Relaxed point defects in InGa4Sb5 (Cmc21)

Each is one defect in a periodic cell, named by the atoms that it adds and removes. Nearby atoms may have rearranged, and its site needn't be the most stable one. Unless it was free, the lattice is the bulk crystal's, which may come from another functional.

One interstitial Sb atom (Ga24In6Sb31, charge +2, atomic moments summing to 0.5 μB), relaxed in r2SCAN:
61
Lattice="0 7.581 -7.2184 -10.9583 3.7905 0 0 7.581 14.4368" pbc="T T T"
Sb -2.341 6.369 -4.569
Sb -8.584 10.172 -4.573
Sb -4.37 10.129 -4.543
Ga -6.492 8.846 -3.618
Ga -2.247 8.831 -3.62
In -10.927 9.024 -3.579
Sb -6.614 8.81 -0.951
Sb -2.358 8.776 -0.968
Sb -8.665 12.602 -0.964
Sb -8.633 5.041 -0.95
Sb -4.401 5.016 -0.932
Sb -0.012 5.197 -0.769
Ga -4.472 10.06 -0.054
Ga -4.478 2.539 0.01
In -0.017 2.493 -0.001
Ga -6.521 6.333 -0.044
Ga -2.29 6.321 -0.01
In -0.043 10.024 0.015
Ga -8.708 10.146 -0.009
Sb -6.578 6.339 2.627
Sb -2.338 6.335 2.65
Sb -4.352 10.112 2.61
Sb -8.59 10.146 2.654
Sb -6.552 13.909 2.714
Sb -10.952 6.171 2.818
Sb -10.945 13.724 2.814
Ga -4.456 5.039 3.549
Ga -6.469 8.818 3.532
Ga -2.255 8.802 3.547
In -10.932 8.882 3.526
Ga -8.677 5.052 3.594
Ga -8.698 12.578 3.647
Ga -4.472 12.551 3.594
In -10.914 16.412 3.569
Sb -4.495 4.948 6.224
Sb -6.479 8.717 6.213
Sb -2.379 8.844 6.205
Sb -8.669 12.586 6.338
Sb -4.416 12.595 6.257
Sb -6.584 16.369 6.318
Sb -0.02 5.147 6.381
Sb -0.022 13.015 6.354
Ga -2.423 6.3 7.088
In -0.112 10.38 7.129
Ga -6.561 6.264 7.243
Ga -8.541 9.983 7.194
Ga -4.469 10.117 7.211
Ga -2.348 13.973 7.215
Ga -8.656 17.757 7.216
Ga -6.522 13.896 7.267
Sb -10.917 11.387 8.272
Sb -2.336 6.368 9.828
Sb -8.511 10.081 9.903
Sb -4.355 10.152 9.881
Sb -6.54 13.932 9.923
Sb -10.922 13.832 10.076
Ga -2.249 8.856 10.836
Ga -8.631 12.596 10.832
Ga -4.413 12.624 10.836
Ga -6.39 8.795 10.889
Sb -2.368 8.845 13.491

One interstitial Ga atom (Ga25In6Sb30, charge +3), loosely relaxed in r2SCAN:
61
Lattice="0 7.581 -7.2184 -10.9583 3.7905 0 0 7.581 14.4368" pbc="T T T"
Sb -2.34 6.336 -4.574
Sb -8.624 10.065 -4.595
Sb -4.37 10.129 -4.548
In -0.019 5.088 -3.607
Ga -6.472 8.845 -3.613
Ga -2.272 8.785 -3.616
Sb -8.65 12.602 -1.197
Sb -2.377 8.76 -0.952
Sb -8.64 5.017 -0.943
Sb -4.387 5.007 -0.946
Sb -6.555 8.813 -0.932
Sb -0.053 5.197 -0.787
Ga -8.724 10.091 -0.114
In -0.088 10.136 -0.129
Ga -4.458 2.533 -0.006
In -0.033 2.487 -0.044
Ga -6.515 6.309 -0.048
Ga -2.303 6.315 0.013
Ga -4.447 10.104 0.003
Ga -8.749 12.634 1.445
Sb -6.541 6.356 2.634
Sb -2.357 6.303 2.66
Sb -8.611 10.137 2.713
Sb -4.317 10.118 2.664
Sb -6.561 13.921 2.719
Sb -0.053 2.399 2.775
Sb -10.916 13.727 2.856
Ga -8.717 5.015 3.217
Ga -4.458 5.008 3.609
In -0.038 5.065 3.619
Ga -2.25 8.732 3.602
Ga -6.421 8.824 3.592
Ga -4.391 12.57 3.618
In -10.942 16.479 3.602
Ga -8.627 12.569 4.025
Sb -4.36 4.992 6.283
Sb -6.591 8.844 6.274
Sb -2.333 8.808 6.255
Sb -4.388 12.597 6.291
Sb -6.58 16.389 6.297
Sb -10.955 9.055 6.429
Sb -0.021 12.791 6.407
Sb -8.645 12.637 6.602
Ga -6.489 6.328 7.107
Ga -2.285 6.36 7.218
Ga -4.443 10.109 7.202
Ga -2.277 13.93 7.202
Ga -8.713 17.698 7.17
Ga -8.69 10.093 7.287
In -0.096 10.147 7.294
Ga -6.444 13.943 7.284
Sb -2.339 6.34 9.87
Sb -4.368 10.112 9.878
Sb -8.622 10.16 9.921
Sb -6.554 13.931 9.953
Sb -0.018 9.967 10.089
Ga -2.261 8.794 10.834
Ga -6.51 8.887 10.846
Ga -8.689 12.638 10.835
Ga -4.424 12.599 10.819
Sb -2.367 8.802 13.483

One interstitial Ga atom (Ga25In6Sb30, charge +2, atomic moments summing to 0.6 μB), relaxed in r2SCAN:
61
Lattice="0 7.581 -7.2184 -10.9583 3.7905 0 0 7.581 14.4368" pbc="T T T"
Sb -2.334 6.333 -4.573
Sb -8.629 10.077 -4.606
Sb -4.371 10.128 -4.555
In -0.008 5.084 -3.61
Ga -2.271 8.787 -3.625
Ga -6.485 8.854 -3.622
Sb -8.641 12.606 -1.221
Sb -2.376 8.767 -0.963
Sb -8.641 5.016 -0.945
Sb -4.381 5.006 -0.945
Sb -6.563 8.815 -0.947
Sb -0.041 5.199 -0.797
Ga -6.509 6.313 -0.054
Ga -8.718 10.101 -0.102
In -0.079 10.116 -0.104
Ga -4.46 2.529 -0.011
In -0.036 2.493 -0.046
Ga -2.291 6.321 0.005
Ga -4.45 10.108 -0.013
Ga -8.749 12.646 1.441
Sb -6.539 6.356 2.622
Sb -2.343 6.335 2.657
Sb -8.62 10.122 2.707
Sb -4.348 10.125 2.658
Sb -6.551 13.924 2.72
Sb -0.05 2.394 2.764
Sb -10.944 13.744 2.867
Ga -8.708 5.023 3.278
Ga -4.44 5.02 3.584
In -0.032 5.061 3.624
Ga -6.449 8.821 3.595
Ga -2.263 8.775 3.61
Ga -4.401 12.584 3.62
In -10.95 16.474 3.611
Ga -8.641 12.578 4.02
Sb -4.35 4.999 6.262
Sb -6.583 8.835 6.278
Sb -2.341 8.803 6.268
Sb -4.389 12.597 6.296
Sb -6.581 16.385 6.293
Sb -10.954 9.037 6.436
Sb -0.021 12.783 6.415
Sb -8.646 12.623 6.598
Ga -6.483 6.318 7.12
Ga -2.275 6.35 7.218
Ga -4.447 10.11 7.211
Ga -2.275 13.92 7.206
Ga -8.71 17.694 7.17
Ga -8.688 10.083 7.292
In -0.093 10.134 7.297
Ga -6.454 13.936 7.288
Sb -2.339 6.341 9.871
Sb -8.616 10.143 9.93
Sb -4.367 10.117 9.886
Sb -6.554 13.932 9.952
Sb -0.022 9.962 10.09
Ga -2.265 8.794 10.839
Ga -6.496 8.867 10.844
Ga -8.69 12.626 10.831
Ga -4.421 12.603 10.82
Sb -2.366 8.794 13.487

One interstitial In atom (Ga24In7Sb30, charge +3), loosely relaxed in r2SCAN:
61
Lattice="0 7.581 -7.2184 -10.9583 3.7905 0 0 7.581 14.4368" pbc="T T T"
Sb -2.333 6.333 -4.576
Sb -8.624 10.05 -4.611
Sb -4.363 10.123 -4.551
In -0.019 5.082 -3.609
Ga -6.466 8.845 -3.621
Ga -2.271 8.775 -3.618
Sb -8.631 12.606 -1.339
Sb -2.382 8.76 -0.952
Sb -8.64 5.018 -0.943
Sb -4.375 5.002 -0.947
Sb -6.541 8.809 -0.946
Sb -0.055 5.2 -0.795
Ga -8.716 10.086 -0.187
In -0.102 10.154 -0.165
In -0.042 2.492 -0.064
Ga -6.503 6.305 -0.067
Ga -4.456 2.531 -0.004
Ga -2.3 6.317 0.018
Ga -4.447 10.11 0.004
In -8.778 12.638 1.392
Sb -6.525 6.349 2.61
Sb -0.07 2.397 2.75
Sb -2.354 6.311 2.665
Sb -4.337 10.117 2.669
Sb -8.614 10.096 2.763
Sb -6.537 13.933 2.783
Sb 0.001 9.965 2.927
Ga -8.721 5.014 3.118
Ga -4.45 5 3.604
In -0.046 5.05 3.625
Ga -2.277 8.739 3.613
Ga -6.422 8.803 3.604
Ga -4.378 12.568 3.634
In -10.949 16.504 3.614
Ga -8.629 12.556 4.088
Sb -4.355 4.996 6.282
Sb -6.593 8.848 6.286
Sb -2.343 8.813 6.267
Sb -4.386 12.598 6.305
Sb -6.575 16.388 6.303
Sb -0.001 5.283 6.435
Sb -0.024 12.791 6.416
Sb -8.648 12.642 6.649
Ga -6.485 6.33 7.09
Ga -2.293 6.368 7.229
Ga -4.447 10.112 7.214
Ga -2.276 13.929 7.206
Ga -8.711 17.693 7.162
Ga -8.689 10.097 7.307
In -0.105 10.151 7.309
Ga -6.44 13.943 7.299
Sb -2.341 6.346 9.877
Sb -8.613 10.147 9.939
Sb -4.362 10.123 9.885
Sb -6.543 13.928 9.962
Sb -0.019 9.962 10.099
Ga -2.265 8.797 10.839
Ga -8.684 12.632 10.834
Ga -4.41 12.604 10.823
Ga -6.488 8.893 10.857
Sb -2.373 8.796 13.482

One interstitial In atom (Ga24In7Sb30, charge +1), relaxed in r2SCAN:
61
Lattice="0 7.581 -7.2184 -10.9583 3.7905 0 0 7.581 14.4368" pbc="T T T"
Sb -2.346 6.37 -4.553
Sb -8.659 10.146 -4.598
Sb -4.407 10.154 -4.534
Ga -6.544 8.86 -3.652
In -0.009 5.102 -3.601
Ga -2.28 8.835 -3.625
Sb -6.679 8.751 -0.98
Sb -2.356 8.808 -0.952
Sb -8.498 12.51 -1.001
Sb -8.678 5.028 -0.94
Sb -4.409 5.018 -0.942
Sb -0.044 5.212 -0.786
Ga -4.593 10.07 -0.056
In -10.793 13.762 -0.106
Ga -4.492 2.537 0.006
In -0.028 2.526 0.044
Ga -6.544 6.286 -0.03
Ga -2.307 6.338 0.002
Ga -8.736 10.085 0.016
In -2.183 11.382 1.213
Sb -6.605 6.327 2.644
Sb -2.359 6.358 2.661
Sb -8.653 10.136 2.676
Sb -4.497 10.117 2.697
Sb -6.592 13.952 2.692
Sb -10.899 13.729 2.799
Sb -0.013 2.396 2.854
Ga -8.698 5.013 3.559
Ga -4.467 5.062 3.584
In -0.032 5.092 3.624
Ga -6.605 8.778 3.639
Ga -2.272 8.832 3.566
Ga -4.454 12.662 3.616
In -10.933 16.472 3.631
Ga -8.638 12.582 3.655
Sb -2.351 8.918 6.222
Sb -4.402 5.06 6.276
Sb -6.612 8.814 6.3
Sb -8.658 12.607 6.307
Sb -4.416 12.63 6.3
Sb -6.613 16.402 6.287
Sb -10.952 9.003 6.44
Sb -0.042 12.8 6.437
Ga -6.512 6.342 7.242
Ga -2.274 6.487 7.179
Ga -4.488 10.139 7.209
In -0.018 10.118 7.241
Ga -6.549 13.918 7.222
Ga -2.301 13.937 7.218
Ga -8.735 17.717 7.185
Ga -8.705 10.148 7.253
Sb -2.336 6.473 9.924
Sb -8.619 10.175 9.905
Sb -4.401 10.177 9.891
Sb -6.603 13.948 9.897
Sb -0.004 9.995 10.049
Ga -6.505 8.861 10.83
Ga -8.705 12.637 10.841
Ga -4.461 12.663 10.813
Ga -2.269 8.947 10.89
Sb -2.359 8.835 13.537

One interstitial In atom (Ga24In7Sb30, charge +2, atomic moments summing to 0.6 μB), loosely relaxed in r2SCAN:
61
Lattice="0 7.581 -7.2184 -10.9583 3.7905 0 0 7.581 14.4368" pbc="T T T"
Sb -2.33 6.332 -4.572
Sb -8.624 10.061 -4.623
Sb -4.361 10.128 -4.561
In -0.005 5.083 -3.613
Ga -2.271 8.78 -3.629
Ga -6.474 8.86 -3.63
Sb -8.632 12.61 -1.358
Sb -6.556 8.817 -0.959
Sb -2.387 8.759 -0.967
Sb -8.64 5.02 -0.944
Sb -4.37 5.002 -0.948
Sb -0.04 5.208 -0.803
In -0.043 2.502 -0.063
Ga -6.495 6.317 -0.076
Ga -8.71 10.102 -0.134
In -0.112 10.134 -0.122
Ga -4.46 2.528 -0.012
Ga -2.289 6.32 0.013
Ga -4.453 10.11 -0.011
In -8.774 12.671 1.396
Sb -6.519 6.355 2.593
Sb -0.065 2.39 2.741
Sb -2.341 6.335 2.664
Sb -8.624 10.064 2.734
Sb -4.367 10.127 2.661
Sb -6.506 13.939 2.765
Sb -0.048 9.981 2.929
Ga -8.707 5.025 3.171
Ga -4.436 5.015 3.579
In -0.046 5.042 3.635
Ga -6.447 8.803 3.61
Ga -2.304 8.771 3.625
Ga -4.378 12.578 3.645
In -10.951 16.501 3.625
Ga -8.639 12.552 4.074
Sb -4.337 4.995 6.258
Sb -6.577 8.832 6.289
Sb -2.349 8.801 6.28
Sb -4.387 12.589 6.316
Sb -6.579 16.384 6.299
Sb 0 5.259 6.442
Sb -0.025 12.787 6.424
Sb -8.65 12.623 6.642
Ga -6.464 6.316 7.106
Ga -2.278 6.353 7.231
Ga -4.449 10.104 7.229
Ga -2.277 13.921 7.212
Ga -8.71 17.692 7.162
Ga -8.683 10.075 7.302
In -0.103 10.136 7.305
Ga -6.451 13.936 7.297
Sb -2.338 6.349 9.881
Sb -8.606 10.137 9.939
Sb -4.363 10.131 9.897
Sb -6.548 13.935 9.957
Sb -0.022 9.959 10.096
Ga -2.27 8.801 10.844
Ga -8.685 12.625 10.831
Ga -4.414 12.613 10.824
Ga -6.48 8.88 10.858
Sb -2.37 8.789 13.486

Sb in place of one In atom (Ga48In11Sb61, charge +2), relaxed in r2SCAN:
120
Lattice="0 0 -14.4368 10.9583 11.3715 0 10.9583 -11.3715 0" pbc="T T T"
In 10.953 -8.868 -14.433
In 10.953 -1.281 -14.42
Ga 8.693 2.556 -14.434
Ga 13.219 2.555 -14.435
In 10.953 6.282 -14.422
Sb 8.615 -5.019 -11.769
Sb 13.297 -5.019 -11.769
Sb 2.333 -1.235 -11.768
Sb 6.584 -1.239 -11.76
Sb 15.333 -1.241 -11.761
Sb 19.584 -1.236 -11.768
Sb 4.39 2.555 -11.76
Sb 8.632 2.562 -11.771
Sb 13.286 2.56 -11.772
Sb 17.527 2.554 -11.759
Sb 6.586 6.346 -11.76
Sb 15.329 6.347 -11.76
Sb 10.959 -8.994 -11.611
Sb 10.959 -1.407 -11.608
Sb 10.958 6.162 -11.611
In 10.957 -6.294 -10.874
Ga 2.265 1.246 -10.866
Ga 19.655 1.246 -10.866
Ga 6.501 -6.319 -10.845
Ga 15.415 -6.319 -10.846
Ga 4.457 -2.531 -10.84
Ga 8.701 -2.547 -10.831
Ga 13.218 -2.547 -10.83
Ga 17.463 -2.531 -10.84
Ga 6.526 1.257 -10.842
In 10.96 1.293 -10.814
Ga 15.395 1.254 -10.843
Ga 8.695 5.029 -10.828
Ga 13.224 5.028 -10.829
In 10.96 8.86 -10.834
Sb 6.538 -6.322 -8.163
Sb 15.368 -6.32 -8.163
Sb 8.651 -2.579 -8.165
Sb 13.258 -2.577 -8.165
Sb 4.377 -2.531 -8.157
Sb 17.535 -2.531 -8.156
Sb 2.394 1.212 -8.157
Sb 6.572 1.213 -8.158
Sb 15.338 1.213 -8.159
Sb 19.518 1.213 -8.158
Sb 8.628 5.022 -8.168
Sb 13.28 5.02 -8.169
Sb 10.954 -6.134 -8.011
Sb 10.955 1.408 -8.005
Sb 10.955 8.969 -8.021
Sb 10.956 -8.876 -7.207
Ga 8.63 -5.042 -7.179
Ga 13.277 -5.039 -7.179
Ga 2.234 -1.285 -7.177
Ga 6.523 -1.282 -7.213
In 10.953 -1.276 -7.189
Ga 15.387 -1.282 -7.214
Ga 19.677 -1.285 -7.177
Ga 4.493 2.588 -7.183
Ga 8.686 2.557 -7.211
Ga 13.224 2.556 -7.211
Ga 17.416 2.586 -7.185
Ga 6.543 6.341 -7.217
In 10.954 6.27 -7.196
Ga 15.363 6.341 -7.216
Sb 8.635 2.563 -4.553
Sb 13.283 2.561 -4.553
Sb 8.602 -5.01 -4.532
Sb 13.313 -5.01 -4.533
Sb 2.329 -1.26 -4.533
Sb 19.586 -1.258 -4.533
Sb 6.579 -1.235 -4.537
Sb 15.335 -1.236 -4.538
Sb 4.409 2.568 -4.521
Sb 17.508 2.567 -4.522
Sb 6.586 6.346 -4.541
Sb 15.33 6.346 -4.541
Sb 10.959 -1.408 -4.387
Sb 10.96 6.164 -4.392
Sb 10.959 -8.983 -4.343
Ga 6.495 -6.311 -3.596
Ga 15.423 -6.311 -3.596
In 10.958 -6.212 -3.598
Ga 4.464 -2.539 -3.603
Ga 8.696 -2.532 -3.594
Ga 13.222 -2.533 -3.595
Ga 17.454 -2.538 -3.604
Ga 2.324 1.212 -3.628
Ga 19.596 1.213 -3.628
Ga 6.539 1.258 -3.605
In 10.96 1.294 -3.588
Ga 15.382 1.255 -3.605
Ga 8.696 5.03 -3.605
Ga 13.224 5.028 -3.605
In 10.958 8.85 -3.568
Sb 2.323 1.239 -0.956
Sb 19.585 1.239 -0.957
Sb 6.567 -6.338 -0.922
Sb 15.341 -6.337 -0.922
Sb 4.38 -2.551 -0.926
Sb 8.626 -2.556 -0.936
Sb 13.28 -2.555 -0.937
Sb 17.53 -2.55 -0.926
Sb 6.58 1.237 -0.926
Sb 15.33 1.234 -0.928
Sb 8.621 5.024 -0.947
Sb 13.285 5.022 -0.947
Sb 10.955 -6.17 -0.782
Sb 10.955 1.415 -0.78
Sb 10.956 8.989 -0.764
Ga 8.684 -5.027 -0.002
Ga 13.226 -5.026 -0.002
Ga 6.51 -1.258 -0.005
Ga 15.397 -1.262 -0.005
Ga 2.263 -1.239 -0.005
Ga 19.648 -1.239 -0.005
Ga 4.448 2.536 -0.016
Ga 17.46 2.535 -0.016
Ga 6.517 6.324 -0.004
Ga 15.39 6.323 -0.004

Sb in place of one Ga atom (Ga47In12Sb61, charge +2), relaxed in r2SCAN:
120
Lattice="0 0 -14.4368 10.9583 11.3715 0 10.9583 -11.3715 0" pbc="T T T"
In 10.939 -8.857 -14.414
Ga 8.685 -5.036 -14.431
Ga 13.197 -5.02 -14.426
In 10.949 -1.38 -14.389
Ga 6.504 -1.326 -14.406
Ga 15.403 -1.261 -14.432
Ga 2.256 -1.238 -14.422
Ga 19.645 -1.23 -14.424
Sb 8.705 2.533 -14.432
Ga 4.355 2.59 -14.4
Ga 13.297 2.604 -14.392
In 11.035 6.335 -14.384
Ga 6.438 6.352 -14.404
Sb 8.623 -5.027 -11.775
Sb 13.279 -5.021 -11.772
Sb 2.33 -1.226 -11.768
Sb 15.338 -1.236 -11.758
Sb 19.585 -1.225 -11.77
Sb 17.542 2.558 -11.762
Sb 15.342 6.346 -11.762
Sb 6.578 -1.257 -11.743
Sb 4.354 2.571 -11.737
Sb 13.319 2.573 -11.748
Sb 6.556 6.36 -11.741
Sb 10.952 -8.988 -11.61
Sb 10.957 -1.435 -11.594
Sb 8.635 2.558 -11.579
Sb 10.978 6.186 -11.592
Ga 6.512 -6.321 -10.832
In 10.953 -6.291 -10.808
Ga 15.387 -6.305 -10.817
Ga 8.692 -2.569 -10.81
Ga 13.238 -2.557 -10.819
Ga 4.43 -2.536 -10.828
Ga 17.476 -2.508 -10.826
Ga 2.245 1.237 -10.817
Ga 6.44 1.222 -10.817
In 11.045 1.245 -10.789
Ga 19.65 1.244 -10.822
Ga 15.43 1.252 -10.827
Ga 13.239 5.042 -10.807
Ga 8.697 5.118 -10.806
In 10.956 8.896 -10.804
Sb 6.576 -6.342 -8.154
Sb 4.369 -2.553 -8.151
Sb 8.622 -2.562 -8.155
Sb 13.291 -2.555 -8.161
Sb 2.314 1.232 -8.16
Sb 15.34 1.237 -8.15
Sb 19.579 1.235 -8.163
Sb 13.294 5.03 -8.153
Sb 15.323 -6.336 -8.144
Sb 17.535 -2.546 -8.15
Sb 6.563 1.237 -8.135
Sb 8.622 5.036 -8.145
Sb 10.952 -6.167 -8.001
Sb 10.96 1.412 -7.979
Sb 10.949 9.003 -7.998
In 10.945 -8.865 -7.203
Ga 8.688 -5.035 -7.218
Ga 13.21 -5.024 -7.219
Ga 6.505 -1.272 -7.232
In 10.955 -1.302 -7.208
Ga 15.403 -1.257 -7.226
Ga 2.259 -1.237 -7.22
Ga 19.644 -1.232 -7.218
Ga 4.42 2.539 -7.233
Ga 17.469 2.536 -7.227
Ga 8.686 2.554 -7.232
Ga 13.235 2.558 -7.222
Ga 6.493 6.334 -7.231
In 10.966 6.306 -7.209
Ga 15.411 6.325 -7.225
Sb 8.622 -5.029 -4.556
Sb 13.28 -5.021 -4.557
Sb 2.328 -1.23 -4.558
Sb 19.584 -1.224 -4.557
Sb 4.356 2.565 -4.55
Sb 8.621 2.557 -4.554
Sb 13.311 2.564 -4.557
Sb 6.574 -1.254 -4.548
Sb 15.339 -1.24 -4.546
Sb 17.537 2.557 -4.545
Sb 15.341 6.345 -4.544
Sb 6.563 6.354 -4.546
Sb 10.953 -8.99 -4.391
Sb 10.959 -1.434 -4.392
Sb 10.969 6.182 -4.391
Ga 6.492 1.254 -3.687
In 10.968 1.281 -3.693
Ga 8.696 5.041 -3.676
Ga 6.511 -6.322 -3.616
In 10.954 -6.291 -3.597
Ga 15.395 -6.312 -3.625
Ga 8.691 -2.561 -3.618
Ga 13.233 -2.554 -3.613
Ga 4.434 -2.533 -3.622
Ga 17.476 -2.52 -3.622
Ga 2.253 1.237 -3.616
Ga 19.649 1.244 -3.611
Ga 15.419 1.251 -3.624
Ga 13.23 5.033 -3.62
In 10.955 8.886 -3.603
Sb 8.615 -2.566 -0.956
Sb 13.301 -2.557 -0.951
Sb 2.307 1.224 -0.951
Sb 6.395 1.171 -0.971
Sb 13.308 5.038 -0.958
Sb 8.631 5.187 -0.983
Sb 6.577 -6.343 -0.937
Sb 15.309 -6.323 -0.944
Sb 4.357 -2.551 -0.94
Sb 17.541 -2.546 -0.939
Sb 15.35 1.229 -0.941
Sb 19.58 1.23 -0.949
Sb 10.948 -6.165 -0.788
Sb 11.125 1.32 -0.841
Sb 10.947 9.011 -0.791
Ga 17.476 2.54 -0.001
Ga 15.42 6.329 -0.001

One interstitial Ga atom (Ga49In12Sb60, charge +1), relaxed in r2SCAN:
121
Lattice="0 0 -14.4368 10.9583 11.3715 0 10.9583 -11.3715 0" pbc="T T T"
In 10.966 -8.876 -14.429
In 10.971 -1.28 -14.429
In 10.96 6.295 -14.432
Sb 8.636 -5.019 -11.774
Sb 13.299 -5.028 -11.773
Sb 2.343 -1.246 -11.787
Sb 6.584 -1.232 -11.772
Sb 15.344 -1.246 -11.775
Sb 19.596 -1.233 -11.776
Sb 17.542 2.549 -11.768
Sb 4.399 2.559 -11.783
Sb 8.638 2.564 -11.782
Sb 13.293 2.565 -11.781
Sb 6.589 6.346 -11.771
Sb 15.345 6.342 -11.769
Sb 10.97 -9.002 -11.613
Sb 10.975 -1.405 -11.62
Sb 10.967 6.168 -11.619
Ga 6.523 -6.325 -10.854
Ga 8.707 -2.538 -10.854
Ga 2.291 1.231 -10.875
Ga 15.404 1.252 -10.862
In 10.964 -6.3 -10.834
Ga 15.42 -6.323 -10.844
Ga 13.232 -2.555 -10.835
Ga 4.462 -2.536 -10.844
Ga 17.48 -2.529 -10.844
Ga 19.659 1.24 -10.838
Ga 6.528 1.266 -10.846
In 10.967 1.296 -10.825
Ga 8.703 5.033 -10.833
Ga 13.232 5.032 -10.833
In 10.97 8.867 -10.828
Sb 6.573 -6.34 -8.157
Sb 15.342 -6.341 -8.163
Sb 4.394 -2.568 -8.162
Sb 13.281 -2.568 -8.173
Sb 17.54 -2.55 -8.163
Sb 8.635 -2.485 -8.194
Sb 2.448 1.167 -8.219
Sb 6.602 1.247 -8.163
Sb 15.289 1.206 -8.183
Sb 19.596 1.228 -8.162
Sb 8.631 5.03 -8.172
Sb 13.29 5.028 -8.172
Sb 10.969 -6.184 -8.004
Sb 10.962 1.425 -8.015
Sb 10.961 8.992 -8.017
In 11.1 -8.964 -7.295
Ga 8.693 -4.938 -7.251
Ga 17.402 2.493 -7.251
Ga 13.236 -5.032 -7.218
Ga 2.277 -1.28 -7.223
In 10.978 -1.265 -7.209
Ga 15.397 -1.281 -7.234
Ga 19.657 -1.25 -7.22
Ga 6.501 -1.242 -7.229
Ga 4.486 2.546 -7.232
Ga 8.707 2.563 -7.224
Ga 13.214 2.564 -7.225
Ga 6.516 6.325 -7.235
In 10.959 6.295 -7.214
Ga 15.398 6.319 -7.226
Ga 8.8 -7.559 -5.999
Sb 13.312 -5.018 -4.562
Sb 2.335 -1.242 -4.565
Sb 6.579 -1.225 -4.551
Sb 15.343 -1.247 -4.555
Sb 19.595 -1.248 -4.562
Sb 4.39 2.562 -4.558
Sb 8.635 2.567 -4.566
Sb 13.281 2.573 -4.567
Sb 6.59 6.344 -4.555
Sb 15.335 6.349 -4.552
Sb 8.636 -4.973 -4.537
Sb 17.492 2.527 -4.523
Sb 10.981 -9.006 -4.417
Sb 10.979 -1.397 -4.401
Sb 10.965 6.171 -4.405
Ga 6.501 -6.307 -3.61
In 10.998 -6.276 -3.586
Ga 15.424 -6.32 -3.623
Ga 13.232 -2.551 -3.61
Ga 4.456 -2.529 -3.625
Ga 8.71 -2.476 -3.58
Ga 17.477 -2.534 -3.625
Ga 2.312 1.22 -3.607
Ga 15.34 1.229 -3.595
Ga 19.655 1.214 -3.61
Ga 6.524 1.273 -3.628
In 10.958 1.304 -3.6
Ga 8.704 5.035 -3.616
Ga 13.227 5.038 -3.612
In 10.968 8.864 -3.599
Sb 13.29 -2.562 -0.951
Sb 6.589 1.242 -0.95
Sb 8.63 5.027 -0.956
Sb 13.293 5.029 -0.953
Sb 6.583 -6.344 -0.933
Sb 15.342 -6.34 -0.944
Sb 4.385 -2.554 -0.948
Sb 8.632 -2.551 -0.928
Sb 17.541 -2.551 -0.944
Sb 2.341 1.231 -0.947
Sb 15.332 1.235 -0.923
Sb 19.593 1.233 -0.948
Sb 10.962 -6.173 -0.781
Sb 10.961 1.416 -0.794
Sb 10.962 8.997 -0.792
Ga 8.696 -5.031 -0.004
Ga 13.23 -5.031 -0.003
Ga 6.505 -1.25 -0.016
Ga 15.406 -1.269 -0.016
Ga 2.271 -1.245 -0.011
Ga 19.654 -1.24 -0.007
Ga 4.46 2.537 -0.024
Ga 17.474 2.527 -0.017
Ga 8.698 2.557 -0.008
Ga 13.219 2.561 -0.004
Ga 6.515 6.324 -0.017
Ga 15.408 6.323 -0.015
